Relaxed point defects in HgHfSc2S6 (I41/amd)

Each is one defect in a periodic cell, named by the atoms that it adds and removes. Nearby atoms may have rearranged, and its site needn't be the most stable one. Unless it was free, the lattice is the bulk crystal's, which may come from another functional.

One S vacancy (Hf8Hg8S47Sc16, charge +2), relaxed in r2SCAN:
79
Lattice="-7.6199 -7.6199 0 7.6199 -7.6199 0 -3.8099 -3.8099 15.944" pbc="T T T"
Hf -0.001 -7.631 0.005
S -1.705 -13.458 0.128
S 1.702 -13.456 0.131
S -1.735 -5.73 0.059
S 1.733 -5.731 0.059
Hg -3.801 -9.389 1.419
Hg 3.79 -9.388 1.424
S 0.003 -11.655 2.534
S 0.004 -7.521 2.519
S 0.003 -3.898 2.487
Sc 2.084 -13.051 2.698
Sc -2.081 -13.048 2.695
Sc -1.761 -5.715 2.69
Sc 1.769 -5.71 2.692
S -3.953 -11.492 2.767
S -3.847 -7.335 2.76
S 3.853 -7.335 2.762
S -3.664 -3.874 2.766
S -2.159 -13.3 5.204
S -5.458 -5.678 5.206
S -2.151 -5.712 5.242
S 2.156 -5.713 5.245
Sc -3.861 -11.271 5.402
Sc 3.864 -11.27 5.398
Sc -3.808 -7.732 5.354
Sc 3.815 -7.732 5.359
S -5.639 -9.487 5.491
S -2.025 -9.524 5.479
S 2.028 -9.526 5.478
S 5.644 -9.488 5.49
Hg 0 -13.28 6.38
Hg 0.001 -5.704 6.395
S -3.809 -7.782 7.944
Hf -1.894 -17.13 7.999
S -7.615 -11.251 8.027
S 0 -11.259 8.019
S 3.825 -11.254 7.966
S -3.82 -11.249 7.971
Hf -5.723 -9.509 8.003
Hf -1.905 -9.52 7.986
Hf 1.911 -9.523 7.983
S -7.622 -7.766 8.014
S 0.007 -7.797 8.019
S 3.812 -7.782 7.952
Hg -3.812 -13.346 9.602
Hg -3.806 -5.738 9.582
S 1.814 -9.55 10.488
S -9.432 -9.543 10.497
S -5.821 -9.522 10.5
S -1.798 -9.53 10.489
Sc -7.613 -11.311 10.629
Sc -0.01 -11.316 10.627
Sc -7.645 -7.765 10.618
Sc 0.027 -7.773 10.616
S 1.635 -13.363 10.685
S -5.966 -13.347 10.734
S -1.656 -13.346 10.732
S -1.629 -5.743 10.684
S -0.035 -15.078 13.224
S -7.632 -11.727 13.21
S 0.013 -11.728 13.207
S 0.042 -7.46 13.224
Sc -5.669 -5.859 13.2
Sc -1.944 -5.862 13.198
S -3.804 -3.971 13.163
Sc -5.603 -13.364 13.282
Sc -2.013 -13.366 13.28
S -3.81 -7.584 13.433
S -3.81 -15.202 13.472
S -3.806 -11.571 13.46
Hg -7.625 -9.604 14.413
Hg -0.002 -9.605 14.408
Hf -3.809 -3.828 15.472
Hf -3.813 -15.307 15.928
S -5.522 -13.398 15.922
S -2.099 -13.398 15.919
Hf -3.811 -7.649 15.929
S -5.49 -5.663 15.861
S -2.132 -5.666 15.857

One Hg vacancy (Hf8Hg7S48Sc16, charge -2), relaxed in r2SCAN:
79
Lattice="-7.6199 -7.6199 0 7.6199 -7.6199 0 -3.8099 -3.8099 15.944" pbc="T T T"
Hf 0.001 -15.23 0.022
Hf 0.005 -11.444 0.023
S -1.729 -5.717 0.034
S 1.734 -5.715 0.034
S -1.728 -13.335 0.077
S 1.734 -13.337 0.074
Hg -3.808 -9.526 1.586
Hg 3.81 -9.525 1.589
S -0.001 -15.156 2.499
S 0.008 -11.513 2.501
S 0.003 -7.513 2.495
S -0.001 -3.921 2.496
S -3.8 -11.669 2.742
S -3.817 -7.384 2.744
S 3.822 -7.378 2.74
Sc -1.806 -5.72 2.67
Sc 1.808 -5.714 2.671
S -3.818 -4.053 2.739
Sc -1.784 -13.333 2.79
Sc 1.789 -13.339 2.785
S -2.164 -5.72 5.228
S 2.168 -5.711 5.229
S -2.037 -13.336 5.267
Sc -3.692 -11.383 5.336
Sc 3.696 -11.389 5.332
Sc -3.921 -7.669 5.337
Sc 3.925 -7.664 5.332
S -5.578 -5.719 5.263
S -5.589 -9.59 5.463
S 5.589 -9.586 5.463
S -2.026 -9.463 5.46
S 2.033 -9.466 5.46
Hg 0.002 -5.719 6.353
S -3.812 -11.251 7.941
S 3.818 -11.251 7.938
Hf -1.867 -9.567 7.934
Hf 1.863 -9.573 7.938
Hf -9.477 -9.481 7.941
Hf -5.76 -9.484 7.941
S -7.617 -7.784 7.948
S -3.811 -7.8 7.941
S 3.81 -7.802 7.937
S -7.62 -11.283 8.018
S -0.006 -11.265 7.95
S 0 -7.777 8.019
Hg -3.796 -13.339 9.512
Hg -3.818 -5.714 9.513
Sc 0.002 -11.302 10.535
S -9.419 -9.544 10.477
S -5.822 -9.544 10.477
S -1.794 -9.513 10.469
S 1.799 -9.513 10.475
Sc -7.62 -7.757 10.531
Sc -7.622 -11.316 10.621
Sc 0.005 -7.738 10.625
S -5.945 -13.335 10.723
S -1.656 -13.337 10.715
S 1.66 -13.341 10.714
S -1.672 -5.718 10.725
S 0.005 -15.019 13.16
S -7.616 -11.666 13.209
S 0.003 -11.656 13.163
S 0.001 -7.386 13.214
Sc -5.6 -13.345 13.281
Sc -1.999 -13.342 13.273
Sc -5.612 -5.712 13.271
Sc -2.013 -5.707 13.284
S -3.803 -15.13 13.443
S -3.803 -11.543 13.44
S -3.809 -7.511 13.441
S -3.811 -3.922 13.442
Hg -7.649 -9.515 14.383
Hg 0.04 -9.54 14.385
S -5.539 -13.335 15.902
S -2.071 -13.334 15.899
Hf -3.805 -11.436 15.94
Hf -3.81 -7.615 15.941
S -5.545 -5.718 15.899
S -2.074 -5.719 15.902

One Sc vacancy (Hf8Hg8S48Sc15, charge -3), loosely relaxed in r2SCAN:
79
Lattice="-7.6199 -7.6199 0 7.6199 -7.6199 0 -3.8099 -3.8099 15.944" pbc="T T T"
S -1.773 -13.281 0.021
S 1.708 -13.303 0.045
Hf -0.062 -11.416 0.015
S -1.703 -5.685 0.041
S 1.775 -5.662 0.019
Hf 0.066 -3.798 0.015
Hg -3.81 -9.513 1.461
Hg 3.809 -9.514 1.531
S -0.03 -15.101 2.503
S 0.007 -11.523 2.514
S 0.033 -7.488 2.499
S -0.004 -3.901 2.509
Sc -1.82 -13.307 2.631
Sc 1.817 -5.687 2.634
Sc 1.802 -13.337 2.666
S -3.813 -11.626 2.733
S -3.808 -7.392 2.747
S 3.81 -7.385 2.743
Sc -1.797 -5.722 2.665
S -3.804 -4.044 2.728
S -2.154 -13.345 5.201
S -5.465 -5.729 5.218
S -2.119 -5.718 5.209
S 2.125 -5.709 5.195
Sc -3.803 -11.306 5.323
Sc 3.804 -11.307 5.325
S -5.605 -9.519 5.445
S 5.604 -9.517 5.439
Sc -3.774 -7.752 5.358
Sc 3.775 -7.745 5.358
S -2.026 -9.543 5.477
S 2.031 -9.544 5.475
Hg -0.008 -13.333 6.387
Hg 0.013 -6.04 6.448
S -7.617 -11.293 7.943
S -3.837 -11.306 7.897
S 3.842 -11.307 7.896
Hf -1.925 -1.946 7.948
S 0.005 -11.27 7.958
Hf -5.691 -9.565 7.952
S -7.618 -7.829 7.989
S -3.825 -7.796 7.955
S 3.829 -7.794 7.953
Hf -1.9 -9.502 8.092
Hf 1.907 -9.502 8.093
S 0.005 -7.846 8.143
Hg -3.881 -13.159 9.856
Hg -3.734 -5.546 9.86
Sc 0.004 -11.304 10.534
S -1.911 -9.758 10.462
S 1.919 -9.757 10.459
S -9.414 -9.587 10.454
S -5.821 -9.584 10.458
Sc -7.618 -11.423 10.552
Sc -7.618 -7.833 10.59
S -1.617 -13.412 10.669
S 1.622 -13.413 10.67
S -6.057 -13.453 10.762
S -1.556 -5.832 10.762
S 0.002 -14.988 13.183
Sc -2.041 -13.351 13.237
Sc -5.641 -13.288 13.245
S -0.005 -11.688 13.17
S -7.621 -11.58 13.172
Sc -5.583 -5.725 13.24
Sc -1.981 -5.667 13.246
S -3.84 -15.106 13.441
S -3.779 -11.52 13.428
Hg 0 -9.361 13.36
S -3.786 -7.48 13.438
S -3.838 -3.896 13.431
S 0 -7.134 13.877
Hg -7.616 -9.483 14.443
S -2.064 -13.337 15.87
S -5.471 -13.224 15.942
Hf -3.719 -11.36 15.934
Hf 3.722 -11.36 15.935
S -5.551 -5.715 15.872
S -2.145 -5.602 15.941

One Sc vacancy (Hf8Hg8S48Sc15, charge -2, atomic moments summing to 0.6 μB), loosely relaxed in r2SCAN:
79
Lattice="-7.6199 -7.6199 0 7.6199 -7.6199 0 -3.8099 -3.8099 15.944" pbc="T T T"
S -1.768 -13.27 0.021
S 1.71 -13.293 0.044
Hf -0.058 -11.407 0.02
S -1.656 -9.402 0.006
S -1.706 -5.67 0.046
S 1.776 -5.649 0.029
Hf 0.067 -3.788 0.02
S 1.664 -1.781 0.004
Hg -3.809 -9.511 1.461
Hg 3.815 -9.511 1.534
S -0.032 -15.095 2.506
S 0.006 -11.518 2.518
S 0.026 -7.477 2.51
S -0.006 -3.89 2.514
Sc -1.822 -13.302 2.621
Sc 1.81 -5.679 2.633
Sc 1.798 -13.333 2.658
S -3.817 -11.618 2.749
S -3.807 -7.386 2.745
S 3.806 -7.378 2.744
Sc -1.796 -5.711 2.664
S -3.809 -4.034 2.745
S -2.161 -13.347 5.204
S -5.465 -5.731 5.223
S -2.128 -5.718 5.226
S 2.129 -5.715 5.213
Sc -3.816 -11.322 5.328
Sc 3.812 -11.324 5.324
Sc -3.791 -7.744 5.332
Sc 3.791 -7.743 5.333
S -2.018 -9.545 5.429
S 2.017 -9.547 5.437
S -5.602 -9.529 5.46
S 5.601 -9.531 5.452
Hg -0.013 -13.369 6.364
Hg 0.008 -5.993 6.456
S -3.793 -11.284 7.941
S -0.001 -11.283 7.929
S 3.797 -11.286 7.936
Hf -1.882 -9.491 7.949
S -3.808 -7.804 7.942
S 3.811 -7.803 7.941
S -7.619 -11.293 7.957
Hf -5.693 -9.561 7.966
Hf 1.893 -9.501 7.965
S -7.621 -7.832 8.003
Hf -1.921 -1.94 7.958
S -0.002 -7.838 8.129
Hg -3.913 -13.237 9.843
Hg -3.704 -5.607 9.85
S -1.768 -9.673 10.444
S 1.803 -9.698 10.444
Sc 0.018 -11.41 10.513
S -9.425 -9.591 10.46
S -5.815 -9.585 10.466
Sc -7.619 -11.427 10.565
Sc -7.624 -7.834 10.612
S -1.646 -13.422 10.672
S 1.65 -13.44 10.669
S -6.076 -13.481 10.771
S -1.539 -5.856 10.769
S 0.003 -11.691 13.145
S 0.001 -14.989 13.187
S -7.62 -11.581 13.171
Sc -2.04 -13.353 13.264
Sc -5.637 -13.286 13.262
Sc -5.575 -5.734 13.261
Sc -1.982 -5.67 13.263
S -3.839 -15.104 13.445
S -3.771 -11.509 13.428
Hg 0.009 -9.374 13.447
S -3.782 -7.487 13.442
S -3.842 -3.891 13.427
S 0.003 -7.132 13.896
Hg -7.615 -9.488 14.451
S -2.064 -13.322 15.883
Hf 3.725 -11.351 15.936
Hf -3.719 -11.348 15.942
S -5.551 -5.705 15.879

One Hf vacancy (Hf7Hg8S48Sc16, charge -4), relaxed in r2SCAN:
79
Lattice="-7.6199 -7.6199 0 7.6199 -7.6199 0 -3.8099 -3.8099 15.944" pbc="T T T"
Hf 0.002 -7.62 -0.001
S -1.728 -5.746 0.019
S 1.73 -5.746 0.016
Hf 0.001 -11.522 0.076
S -1.757 -13.234 0.176
S 1.758 -13.239 0.176
Hg -3.968 -9.499 1.412
Hg 3.969 -9.528 1.409
S 0.002 -7.484 2.512
S 0.005 -3.922 2.462
S 0.003 -11.489 2.58
Sc -1.809 -5.694 2.602
Sc 1.815 -5.692 2.597
Sc -1.784 -13.327 2.694
Sc 1.783 -13.331 2.698
S -3.846 -11.595 2.806
S -3.79 -7.416 2.772
S 3.797 -7.421 2.756
S -3.774 -3.983 2.818
S -0.005 -14.955 3.06
S -2.101 -5.72 5.223
S 2.119 -5.713 5.216
Sc -3.882 -11.268 5.31
Sc 3.887 -11.297 5.335
Sc 3.752 -7.757 5.292
Sc -3.752 -7.743 5.331
S -2.329 -13.305 5.39
S -5.305 -5.685 5.383
S -1.999 -9.553 5.463
S 2.01 -9.58 5.459
S -5.63 -9.464 5.478
S 5.625 -9.483 5.473
Hg -0.006 -13.61 5.702
Hg 0.009 -5.703 6.476
S 3.764 -7.832 7.931
S -0.044 -11.28 7.984
S 3.856 -11.276 7.969
S -7.574 -11.219 8.008
S -3.857 -11.216 7.951
Hf 1.884 -9.653 7.964
Hf -1.904 -9.526 7.971
Hf -5.691 -9.399 7.977
S -7.662 -7.776 7.969
S -3.763 -7.772 7.957
S 0.05 -7.835 7.989
Hf -1.904 -1.905 7.971
Hg -3.816 -13.35 9.464
Hg -3.8 -5.442 10.236
S -9.433 -9.57 10.468
S 1.822 -9.589 10.463
S -5.817 -9.471 10.482
S -1.807 -9.499 10.478
S 1.498 -13.368 10.557
Sc -7.559 -11.294 10.648
Sc -0.055 -11.31 10.61
Sc -7.695 -7.756 10.603
Sc 0.076 -7.784 10.629
S -1.477 -5.747 10.55
S -5.926 -13.339 10.724
S -1.707 -13.333 10.717
S -3.803 -4.096 12.88
S -0.032 -15.069 13.121
S 0.039 -7.457 13.134
S -7.604 -11.631 13.184
S -0.015 -11.635 13.168
Sc -5.589 -5.721 13.242
Sc -2.024 -5.726 13.247
Sc -5.623 -13.36 13.343
Sc -1.997 -13.357 13.337
S -3.809 -11.569 13.429
S -3.81 -7.565 13.362
S -3.81 -15.129 13.478
Hg 0.163 -9.553 14.528
Hg -7.776 -9.523 14.53
S -5.566 -5.809 15.764
S -2.05 -5.82 15.766
S -5.536 -13.304 15.923
S -2.079 -13.308 15.919
Hf -3.81 -7.53 15.864

One Hf vacancy (Hf7Hg8S48Sc16, charge -3, atomic moments summing to 0.7 μB), loosely relaxed in r2SCAN:
79
Lattice="-7.6199 -7.6199 0 7.6199 -7.6199 0 -3.8099 -3.8099 15.944" pbc="T T T"
S -1.733 -5.74 0.02
S 1.734 -5.739 0.018
Hf 0.004 -11.509 0.063
S 1.749 -13.251 0.179
S -1.747 -13.244 0.178
Hg -3.977 -9.496 1.402
Hg 3.983 -9.525 1.403
S 0.001 -7.49 2.507
S 0.002 -3.926 2.461
S 0.003 -11.488 2.573
Sc -1.813 -5.701 2.613
Sc 1.815 -5.697 2.609
Sc -1.813 -13.305 2.698
Sc 1.808 -13.314 2.703
S -3.856 -11.59 2.799
S -3.792 -7.416 2.769
S 3.796 -7.419 2.751
S -3.768 -3.98 2.812
S -0.009 -14.939 2.991
S -2.104 -5.721 5.223
S 2.124 -5.717 5.217
Sc -3.884 -11.267 5.318
Sc 3.889 -11.296 5.344
Sc 3.749 -7.767 5.299
Sc -3.748 -7.749 5.337
S -2.325 -13.311 5.377
S -5.312 -5.69 5.372
S -1.999 -9.558 5.461
S 2.007 -9.587 5.46
S -5.632 -9.461 5.473
S 5.631 -9.482 5.468
Hg -0.007 -13.563 5.745
Hg 0.009 -5.699 6.473
S 3.766 -7.833 7.931
S -0.045 -11.279 7.985
S 3.855 -11.277 7.967
S -7.573 -11.219 8.01
S -3.855 -11.219 7.951
Hf 1.882 -9.649 7.965
Hf -1.904 -9.526 7.97
Hf -5.689 -9.403 7.976
S -7.662 -7.776 7.972
S -3.763 -7.772 7.956
S 0.048 -7.833 7.99
Hf -1.904 -1.906 7.97
Hg -3.816 -13.354 9.467
Hg -3.8 -5.488 10.195
S -9.438 -9.571 10.472
S 1.825 -9.592 10.468
S -5.814 -9.465 10.481
S -1.807 -9.495 10.478
S 1.505 -13.363 10.569
Sc -7.555 -11.286 10.642
Sc -0.059 -11.304 10.603
Sc -7.695 -7.757 10.596
Sc 0.077 -7.785 10.623
S -1.482 -5.741 10.564
S -5.931 -13.336 10.722
S -1.703 -13.332 10.716
S -3.798 -4.112 12.949
S -0.038 -15.072 13.127
S 0.049 -7.462 13.142
S -7.604 -11.633 13.189
S -0.014 -11.636 13.171
Sc -5.614 -5.737 13.238
Sc -1.996 -5.746 13.243
Sc -5.622 -13.355 13.33
Sc -1.993 -13.351 13.326
S -3.808 -11.562 13.433
S -3.81 -7.563 13.367
S -3.809 -15.126 13.478
Hg 0.172 -9.555 14.537
Hg -7.79 -9.527 14.536
S -5.556 -5.8 15.761
S -2.06 -5.808 15.763
S -5.541 -13.312 15.921
S -2.074 -13.312 15.919
Hf -3.809 -11.43 15.942
Hf -3.811 -7.543 15.876

One interstitial S atom (Hf8Hg8S49Sc16, charge -2), loosely relaxed in r2SCAN:
81
Lattice="-7.6199 -7.6199 0 7.6199 -7.6199 0 -3.8099 -3.8099 15.944" pbc="T T T"
Hf -0.153 -11.366 0.047
Hf -0.038 -7.629 0.005
S -1.67 -13.404 0.05
S -1.819 -5.807 0.083
S -4.797 -7.541 0.577
Hg 3.825 -9.516 1.481
Hg -3.987 -9.577 1.664
Sc -5.574 -5.905 2.378
S 0.053 -15.158 2.471
S 0.076 -11.613 2.501
S 0.055 -7.495 2.524
S 0.021 -3.912 2.456
Sc -1.699 -13.388 2.636
Sc 1.814 -5.691 2.582
S 3.828 -7.383 2.737
S -3.755 -4.034 2.719
S -3.747 -11.67 2.777
Sc -1.749 -5.704 2.765
S -3.526 -7.386 3.157
S -2.151 -13.328 5.239
S -5.443 -5.693 5.16
S 2.196 -5.685 5.204
Sc -3.779 -11.265 5.341
Sc 3.802 -11.299 5.289
Sc 3.817 -7.724 5.292
S -2.097 -5.611 5.375
S -5.577 -9.485 5.532
S 2.009 -9.508 5.459
S 5.617 -9.5 5.462
Sc -3.767 -7.641 5.522
S -1.977 -9.511 5.551
Hg 0.047 -13.286 6.264
Hg 0.093 -5.67 6.393
S 3.82 -11.233 7.92
S 3.809 -7.781 7.918
Hf -1.888 -17.11 7.958
S -3.813 -11.255 7.961
S 0.01 -11.26 8.025
S -7.613 -11.222 8.023
Hf -5.714 -9.505 8.014
Hf -1.894 -9.536 8.019
Hf 1.902 -9.527 7.96
S -7.613 -7.762 8.015
S 0.016 -7.801 8.006
S -3.794 -7.802 8.095
Hg -3.811 -13.359 9.594
Hg -3.833 -5.616 9.631
S -9.444 -9.51 10.462
S -5.849 -9.521 10.519
S -1.779 -9.526 10.517
S 1.84 -9.537 10.462
Sc -7.646 -11.307 10.625
Sc 0.007 -11.301 10.648
Sc 0.046 -7.76 10.614
Sc -7.641 -7.726 10.638
S -1.622 -5.752 10.608
S -5.981 -13.321 10.679
S -1.655 -13.315 10.709
S 1.623 -13.319 10.703
S -7.712 -11.724 13.126
S 0.004 -7.453 13.139
S -0.041 -14.964 13.186
S -0.042 -11.627 13.193
Sc -2.125 -5.918 13.155
Sc -5.649 -13.308 13.288
Sc -2.079 -13.32 13.302
S -4.038 -7.602 13.304
Sc -5.654 -5.661 13.302
S -3.891 -15.062 13.382
S -3.849 -11.511 13.426
S -3.742 -3.989 13.397
Hg -7.55 -9.553 14.215
Hg 0.069 -9.516 14.52
S -2.15 -6.17 15.629
S -2.187 -16.8 15.705
S -5.603 -13.269 15.871
S -2.108 -13.302 15.896
Hf -11.028 -11.504 15.915
S -2.119 -9.573 15.942
Hf -3.988 -7.681 15.855
S -5.495 -5.664 15.887

One interstitial Hg atom (Hf8Hg9S48Sc16, charge +2), loosely relaxed in r2SCAN:
81
Lattice="-7.6199 -7.6199 0 7.6199 -7.6199 0 -3.8099 -3.8099 15.944" pbc="T T T"
S -1.715 -13.324 0.029
S 1.747 -13.329 0.028
S -1.716 -5.73 0.028
S 1.747 -5.725 0.029
Hg -3.831 -9.527 1.479
Hg 3.84 -9.525 1.494
S 0.018 -15.131 2.485
S 0.025 -11.582 2.456
S 0.019 -7.467 2.458
S 0.016 -3.922 2.486
Sc -1.818 -13.394 2.644
Sc -5.757 -5.782 2.642
Sc -1.825 -5.657 2.64
Sc 1.86 -5.648 2.644
S -3.761 -11.64 2.746
S -3.761 -7.415 2.745
S 3.803 -7.404 2.74
S -3.821 -4.025 2.741
Hg 0.025 -9.527 3.968
S -2.109 -13.301 5.211
S -2.109 -5.754 5.209
S -5.466 -5.686 5.21
S 2.157 -5.745 5.212
Sc -3.855 -11.35 5.316
Sc -3.856 -7.7 5.315
Sc 3.905 -7.695 5.309
Sc -3.718 -3.74 5.311
S -5.599 -9.527 5.463
S -2.027 -9.524 5.477
S 2.08 -9.527 5.477
S 5.642 -9.528 5.459
Hg 0.022 -13.389 6.431
Hg 0.022 -5.663 6.428
S -3.775 -11.262 7.925
S 3.823 -11.261 7.92
S -3.776 -7.792 7.923
S 3.824 -7.79 7.917
S -7.598 -11.25 8.011
S 0.026 -11.245 8.003
Hf -9.516 -9.527 7.975
Hf -5.673 -9.528 7.979
S -7.595 -7.805 8.012
S 0.023 -7.809 8.001
Hf -1.885 -9.526 8.08
Hf 1.933 -9.526 8.081
Hg -3.787 -13.341 9.583
Hg -3.786 -5.715 9.589
S -9.409 -9.525 10.466
S -5.785 -9.529 10.47
S -1.789 -9.533 10.515
S 1.84 -9.524 10.516
Sc -7.604 -11.301 10.624
Sc 0.03 -11.331 10.633
Sc -7.593 -7.752 10.625
Sc 0.019 -7.727 10.632
S -5.955 -13.336 10.688
S -1.62 -13.338 10.685
S 1.67 -13.341 10.695
S -1.623 -5.714 10.694
S 0.02 -15.008 13.191
Sc -5.616 -13.332 13.248
Sc -1.966 -13.34 13.243
S -7.606 -11.67 13.19
S 0.021 -11.667 13.19
S 0.017 -7.386 13.189
Sc -5.586 -5.725 13.268
Sc -2.002 -5.715 13.265
S -3.794 -15.139 13.363
S -3.788 -11.534 13.364
S -3.793 -7.522 13.424
S -3.796 -3.918 13.423
Hg -7.607 -9.529 14.361
Hg 0.013 -9.527 14.37
Hf -3.791 -15.247 15.792
Hf -3.793 -11.426 15.794
S -5.507 -13.336 15.879
S -2.073 -13.336 15.873
Hf -11.417 -11.425 15.913
Hf -3.799 -7.629 15.914
S -5.519 -5.716 15.885
S -2.072 -5.718 15.882

One interstitial Sc atom (Hf8Hg8S48Sc17, charge +3), relaxed in r2SCAN:
81
Lattice="-7.6199 -7.6199 0 7.6199 -7.6199 0 -3.8099 -3.8099 15.944" pbc="T T T"
S -1.768 -13.329 0.023
S 1.665 -13.275 0.016
S -1.765 -5.671 0.021
S 1.665 -5.724 0.02
S 1.727 -1.876 0.032
Hg 3.801 -9.495 1.38
S 0.007 -15.168 2.488
S -0.05 -11.574 2.455
S -0.049 -7.421 2.452
S 0.013 -3.82 2.485
Sc -1.933 -13.305 2.598
Sc 1.847 -13.344 2.614
Sc -1.989 -5.757 2.594
Sc 1.846 -5.644 2.618
S -3.965 -11.413 2.669
Sc -5.79 -9.529 2.657
S -3.957 -7.577 2.668
S 3.768 -7.376 2.687
S -3.85 -4.002 2.682
Hg -0.067 -9.492 3.932
S -2.156 -13.282 5.141
S -2.156 -5.72 5.139
Sc -3.882 -11.371 5.239
Sc -3.882 -7.629 5.246
S -5.535 -5.657 5.179
S 2.085 -5.725 5.18
Sc 3.822 -11.332 5.261
S -5.681 -9.498 5.269
Sc 3.822 -7.669 5.266
S -2.104 -9.501 5.45
S 2.005 -9.5 5.419
S 5.557 -9.501 5.417
Hg -0.036 -13.3 6.428
Hg -0.036 -5.698 6.427
S -3.892 -11.228 7.847
S -3.893 -7.775 7.85
S 3.744 -11.233 7.868
Hf 5.64 -9.496 7.94
S -7.67 -7.775 7.95
S 3.745 -7.76 7.87
S -7.681 -11.231 7.959
S -0.064 -11.211 7.985
Hf -5.784 -9.509 7.976
Hf -1.996 -9.504 8.047
Hf 1.849 -9.491 8.03
S -0.075 -7.782 7.994
Hg -3.853 -5.671 9.541
Hg -3.875 -13.335 9.587
S -9.476 -9.494 10.432
S -5.861 -9.504 10.404
S -1.863 -9.504 10.487
S 1.754 -9.495 10.47
S -1.694 -13.308 10.639
Sc -7.695 -11.293 10.592
Sc -0.045 -11.308 10.613
Sc -7.681 -7.708 10.579
Sc -0.058 -7.691 10.626
S -6.035 -13.301 10.67
S 1.603 -13.317 10.65
S -1.712 -5.691 10.694
S -0.019 -14.994 13.142
Sc -2.012 -13.317 13.213
S -7.646 -11.608 13.158
S -0.022 -11.637 13.167
S -0.025 -7.376 13.186
Sc -5.647 -5.696 13.211
S -3.846 -15.111 13.34
Sc -5.672 -13.3 13.256
S -3.836 -11.506 13.338
Sc -1.978 -5.683 13.269
S -3.798 -7.475 13.382
S -3.805 -3.9 13.38
Hg -7.706 -9.486 14.39
Hg -0.094 -9.512 14.389
Hf -3.919 -15.152 15.774
S -2.132 -13.313 15.848
Hf -3.912 -11.466 15.77
Hf 3.796 -11.393 15.816
Hf -3.823 -7.6 15.822
S -5.559 -5.691 15.828
S -5.596 -13.305 15.878

One interstitial Hf atom (Hf9Hg8S48Sc16, charge +4), relaxed in r2SCAN:
81
Lattice="-7.6199 -7.6199 0 7.6199 -7.6199 0 -3.8099 -3.8099 15.944" pbc="T T T"
S -1.726 -13.292 0.07
S 1.723 -13.288 0.069
S -1.724 -5.76 0.067
S 1.724 -5.76 0.07
Hg -3.882 -9.523 1.44
Hg 3.876 -9.525 1.432
S 0.002 -15.09 2.506
S 0 -3.96 2.506
S -0.003 -11.474 2.568
S 0.002 -7.576 2.566
Sc -1.878 -13.426 2.663
S -3.777 -11.629 2.747
S 3.776 -7.423 2.749
Sc -5.744 -5.796 2.664
Sc -1.876 -5.632 2.661
Sc 1.877 -5.625 2.666
S -3.841 -4.008 2.748
S -3.779 -7.421 2.75
Hf 0 -9.525 3.981
S -2.114 -13.298 5.226
S 2.115 -5.751 5.228
S -5.501 -5.679 5.228
S -2.115 -5.749 5.225
Sc -3.904 -11.394 5.313
Sc -3.895 -7.657 5.317
Sc 3.905 -7.655 5.314
Sc -3.721 -3.77 5.314
S -1.946 -9.528 5.397
S 1.948 -9.522 5.397
S -5.573 -9.524 5.462
S 5.576 -9.524 5.463
Hg 0.001 -13.418 6.503
Hg -0.002 -5.635 6.508
S -3.766 -11.253 7.902
S 3.767 -11.251 7.905
S -3.762 -7.798 7.905
S 3.768 -7.796 7.903
S -7.619 -11.234 8.027
S 0.005 -11.244 8.041
Hf -5.681 -9.524 7.996
Hf 5.683 -9.525 7.996
S -7.617 -7.816 8.027
S -0.002 -7.807 8.043
Hf -1.89 -9.528 8.172
Hf 1.894 -9.524 8.173
Hg -3.809 -13.333 9.579
Hg -3.807 -5.718 9.594
S -9.433 -9.517 10.479
S -5.803 -9.531 10.479
Sc -7.631 -11.295 10.637
S -1.81 -9.532 10.562
S 1.812 -9.519 10.564
Sc -7.605 -7.752 10.639
S -5.977 -13.325 10.679
S -1.642 -13.344 10.679
S 1.655 -13.344 10.699
Sc 0.013 -11.364 10.675
Sc -0.012 -7.687 10.678
S -1.651 -5.704 10.702
S 0.013 -15.014 13.207
Sc -5.673 -13.322 13.226
Sc -1.941 -13.345 13.227
S -7.629 -11.655 13.204
S 0.013 -11.663 13.22
S -0.008 -7.385 13.223
S -3.814 -15.135 13.339
S -3.802 -11.533 13.339
Sc -5.599 -5.727 13.271
Sc -2.017 -5.702 13.274
S -3.802 -7.521 13.436
S -3.814 -3.909 13.436
Hg -7.621 -9.526 14.392
Hg -0.002 -9.525 14.407
Hf -3.813 -15.228 15.721
Hf -3.809 -11.442 15.723
Hf -3.808 -19.022 15.915
S -5.524 -13.332 15.866
S -2.096 -13.338 15.866
Hf -3.811 -7.649 15.914
S -5.517 -5.716 15.888
S -2.101 -5.715 15.889
